Relaxed structures: P4/nmm ZrSiSe(001) on I-42m Cu2CdGeTe4(110)

8 cells of ZrSiSe(001) on 2 of Cu2CdGeTe4(110), with [010] along [1-11]; the film is strained by +3.7% and −3.9% in the plane and +0.4% along its normal. The learned potential PET-MAD placed the film on the substrate, for up to three pairs of terminations. DFT then relaxed up to 6 Å on each side of the interface, with the rest of the substrate held and the rest of the film rigid, and the same atoms of each slab alone.

The interface (12 Cd, 24 Cu, 12 Ge, 32 Se, 32 Si, 48 Te and 32 Zr atoms), relaxed in r2SCAN+rVV10:
192
Lattice="7.3862 0 0 2.8641 14.0633 0 0 0 57.6" pbc="T T F"
Te 6.554 1.074 7.201
Te 4.293 8.106 7.201
Cu 4.335 0.611 8.003
Cu 2.074 7.643 8.003
Te 5.493 4.441 9.159
Te 3.232 11.473 9.159
Ge 7.362 -0.001 9.362
Ge 5.101 7.031 9.362
Te 2.536 0.737 9.626
Te 7.661 7.768 9.626
Cd 3.1 3.441 10.04
Cd 8.225 10.473 10.04
Te 6.14 0.991 11.498
Cu 6.117 3.588 11.503
Te 3.879 8.023 11.498
Cu 3.856 10.62 11.503
Cu 1.556 7.014 11.718
Cu 6.681 14.046 11.718
Te 1.21 4.488 11.788
Te 6.335 11.52 11.788
Cd 0 0 13.819
Te 2.683 0.89 13.819
Ge 2.563 3.516 13.819
Te 5.099 4.205 13.819
Cd 5.125 7.032 13.819
Te 7.808 7.922 13.819
Ge 7.688 10.547 13.819
Te 2.838 11.237 13.819
Te 1.234 4.484 15.87
Te 6.359 11.516 15.87
Cu 3.693 0 15.994
Cu 6.256 3.516 15.994
Cu 1.432 7.032 15.994
Cu 3.995 10.547 15.994
Te 6.058 0.968 16.118
Te 3.797 8 16.118
Ge 0 0 18.169
Te 2.537 0.689 18.169
Cd 2.563 3.516 18.169
Te 5.245 4.406 18.169
Ge 5.125 7.032 18.169
Te 7.662 7.721 18.169
Cd 7.688 10.547 18.169
Te 2.984 11.437 18.169
Te 6.058 0.968 20.22
Te 3.797 8 20.22
Cu 3.693 0 20.344
Cu 6.256 3.516 20.344
Cu 1.432 7.032 20.344
Cu 3.995 10.547 20.344
Te 1.234 4.484 20.469
Te 6.359 11.516 20.469
Cd 0 0 22.52
Te 2.683 0.89 22.52
Ge 2.563 3.516 22.52
Te 5.099 4.205 22.52
Cd 5.125 7.032 22.52
Te 7.808 7.922 22.52
Ge 7.688 10.547 22.52
Te 2.838 11.237 22.52
Te 1.234 4.484 24.571
Te 6.359 11.516 24.571
Cu 3.693 0 24.695
Cu 6.256 3.516 24.695
Cu 1.432 7.032 24.695
Cu 3.995 10.547 24.695
Te 6.058 0.968 24.819
Te 3.797 8 24.819
Ge 0 0 26.87
Te 2.537 0.689 26.87
Cd 2.563 3.516 26.87
Te 5.245 4.406 26.87
Ge 5.125 7.032 26.87
Te 7.662 7.721 26.87
Cd 7.688 10.547 26.87
Te 2.984 11.437 26.87
Te 3.764 8.025 28.891
Te 6.046 0.963 28.953
Te 1.148 4.527 29.008
Cu 4.116 10.571 29.016
Cu 6.174 3.545 29.118
Te 6.473 11.56 29.125
Cu 3.587 0.084 29.157
Cu 8.708 7.098 29.154
Cd 5.532 6.884 30.708
Cd 3.327 13.825 30.708
Ge 2.332 3.466 31.055
Ge 7.826 10.506 31.132
Te 4.904 4.228 31.282
Te 3.054 11.126 31.289
Te 2.833 0.925 31.478
Te 7.971 7.894 31.505
Te 1.019 4.867 32.765
Te 6.816 11.996 32.948
Cu 4.664 10.723 33.148
Cu 6.063 4.371 33.538
Se 5.621 6.274 35.221
Se 2.162 2.763 35.299
Se 5.812 2.764 35.3
Se 5.295 9.785 35.268
Se 9.076 9.808 35.267
Se 5.149 13.371 35.342
Se 8.926 13.393 35.317
Se 1.939 6.359 35.398
Zr 7.14 11.588 36.331
Zr 4.063 1.028 36.446
Zr 3.86 4.548 36.43
Zr 7.571 4.541 36.397
Zr 7.363 8.054 36.421
Zr 3.416 11.584 36.416
Zr 0.401 1.046 36.454
Zr 3.626 8.072 36.475
Si 5.291 11.578 38.544
Si 8.973 11.585 38.547
Si 2.227 1.032 38.575
Si 5.915 1.036 38.569
Si 3.968 2.789 38.586
Si 7.658 2.802 38.585
Si 2.018 4.55 38.561
Si 5.711 4.55 38.558
Si 3.764 6.306 38.589
Si 7.448 6.307 38.573
Si 1.793 8.073 38.575
Si 5.504 8.066 38.556
Si 3.541 9.832 38.59
Si 7.234 9.829 38.554
Si 3.34 13.339 38.587
Si 7.039 13.326 38.566
Zr 2.117 2.792 40.734
Zr 5.81 2.792 40.734
Zr 1.91 6.308 40.734
Zr 5.603 6.308 40.734
Zr 5.396 9.824 40.734
Zr 9.089 9.824 40.734
Zr 5.188 13.34 40.734
Zr 8.881 13.34 40.734
Se 0.374 1.035 41.776
Se 4.067 1.035 41.776
Se 3.86 4.551 41.776
Se 7.553 4.551 41.776
Se 3.652 8.066 41.776
Se 7.346 8.066 41.776
Se 3.445 11.582 41.776
Se 7.138 11.582 41.776
Se 2.117 2.794 43.948
Se 5.81 2.794 43.948
Se 1.91 6.31 43.948
Se 5.603 6.31 43.948
Se 5.395 9.825 43.948
Se 9.088 9.825 43.948
Se 5.188 13.341 43.948
Se 8.881 13.341 43.948
Zr 0.374 1.036 44.991
Zr 4.067 1.036 44.991
Zr 3.86 4.552 44.991
Zr 7.553 4.552 44.991
Zr 3.653 8.067 44.991
Zr 7.346 8.067 44.991
Zr 3.445 11.583 44.991
Zr 7.138 11.583 44.991
Si 2.218 1.041 47.133
Si 5.911 1.041 47.133
Si 2.011 4.557 47.133
Si 5.704 4.557 47.133
Si 1.803 8.073 47.133
Si 5.496 8.073 47.133
Si 5.289 11.589 47.133
Si 8.982 11.589 47.133
Si 3.96 2.794 47.154
Si 7.653 2.794 47.154
Si 3.753 6.31 47.154
Si 7.446 6.31 47.154
Si 3.545 9.825 47.154
Si 7.239 9.825 47.154
Si 3.338 13.341 47.154
Si 7.031 13.341 47.154
Zr 2.115 2.801 49.289
Zr 5.808 2.801 49.289
Zr 1.907 6.317 49.289
Zr 5.601 6.317 49.289
Zr 5.393 9.832 49.289
Zr 9.086 9.832 49.289
Zr 5.186 13.348 49.289
Zr 8.879 13.348 49.289
Se 0.371 1.043 50.427
Se 4.064 1.043 50.427
Se 3.857 4.559 50.427
Se 7.55 4.559 50.427
Se 3.65 8.075 50.427
Se 7.343 8.075 50.427
Se 3.443 11.59 50.427
Se 7.136 11.59 50.427

The strained slab of P4/nmm ZrSiSe(001) alone (32 Se, 32 Si and 32 Zr atoms), relaxed in r2SCAN+rVV10:
96
Lattice="7.3862 0 0 2.8641 14.0633 0 0 0 28.8" pbc="T T F"
Se 2.117 2.794 6.827
Se 5.811 2.794 6.827
Se 1.91 6.31 6.826
Se 5.603 6.31 6.826
Se 5.396 9.825 6.826
Se 9.089 9.826 6.826
Se 5.189 13.341 6.826
Se 8.882 13.341 6.827
Zr 0.374 1.036 7.958
Zr 4.068 1.036 7.958
Zr 3.86 4.552 7.958
Zr 7.554 4.552 7.958
Zr 3.653 8.068 7.958
Zr 7.346 8.068 7.958
Zr 3.446 11.583 7.958
Zr 7.139 11.583 7.958
Si 2.221 1.035 10.103
Si 5.914 1.035 10.103
Si 3.964 2.794 10.117
Si 7.657 2.794 10.117
Si 2.014 4.551 10.103
Si 5.707 4.551 10.103
Si 3.757 6.309 10.117
Si 7.45 6.31 10.117
Si 1.807 8.067 10.103
Si 5.5 8.067 10.103
Si 3.55 9.825 10.117
Si 7.243 9.825 10.117
Si 5.293 11.583 10.103
Si 8.986 11.583 10.103
Si 3.342 13.341 10.117
Si 7.035 13.341 10.117
Zr 2.118 2.793 12.273
Zr 5.811 2.793 12.273
Zr 1.911 6.309 12.273
Zr 5.604 6.309 12.273
Zr 5.397 9.825 12.273
Zr 9.09 9.825 12.273
Zr 5.189 13.34 12.273
Zr 8.883 13.34 12.273
Se 0.375 1.035 13.315
Se 4.068 1.035 13.315
Se 3.861 4.551 13.315
Se 7.554 4.551 13.315
Se 3.654 8.067 13.315
Se 7.347 8.067 13.315
Se 3.446 11.582 13.315
Se 7.139 11.582 13.315
Se 2.118 2.794 15.487
Se 5.811 2.794 15.487
Se 1.911 6.31 15.487
Se 5.604 6.31 15.487
Se 5.396 9.826 15.487
Se 9.09 9.826 15.487
Se 5.189 13.341 15.487
Se 8.882 13.341 15.487
Zr 0.375 1.036 16.529
Zr 4.068 1.036 16.529
Zr 3.861 4.552 16.529
Zr 7.554 4.552 16.529
Zr 3.654 8.068 16.529
Zr 7.347 8.068 16.529
Zr 3.446 11.584 16.529
Zr 7.14 11.584 16.529
Si 2.219 1.041 18.671
Si 5.912 1.041 18.671
Si 3.961 2.794 18.693
Si 7.654 2.794 18.693
Si 2.012 4.557 18.671
Si 5.705 4.557 18.671
Si 3.754 6.31 18.693
Si 7.447 6.31 18.693
Si 1.804 8.073 18.671
Si 5.497 8.073 18.671
Si 3.546 9.826 18.693
Si 7.24 9.826 18.693
Si 5.29 11.589 18.671
Si 8.983 11.589 18.671
Si 3.339 13.342 18.693
Si 7.032 13.342 18.693
Zr 2.116 2.801 20.828
Zr 5.809 2.801 20.828
Zr 1.909 6.317 20.828
Zr 5.602 6.317 20.828
Zr 5.394 9.833 20.828
Zr 9.088 9.833 20.828
Zr 5.187 13.348 20.828
Zr 8.88 13.348 20.828
Se 0.372 1.043 21.966
Se 4.066 1.043 21.966
Se 3.858 4.559 21.966
Se 7.551 4.559 21.966
Se 3.651 8.075 21.966
Se 7.344 8.075 21.966
Se 3.444 11.591 21.966
Se 7.137 11.591 21.966
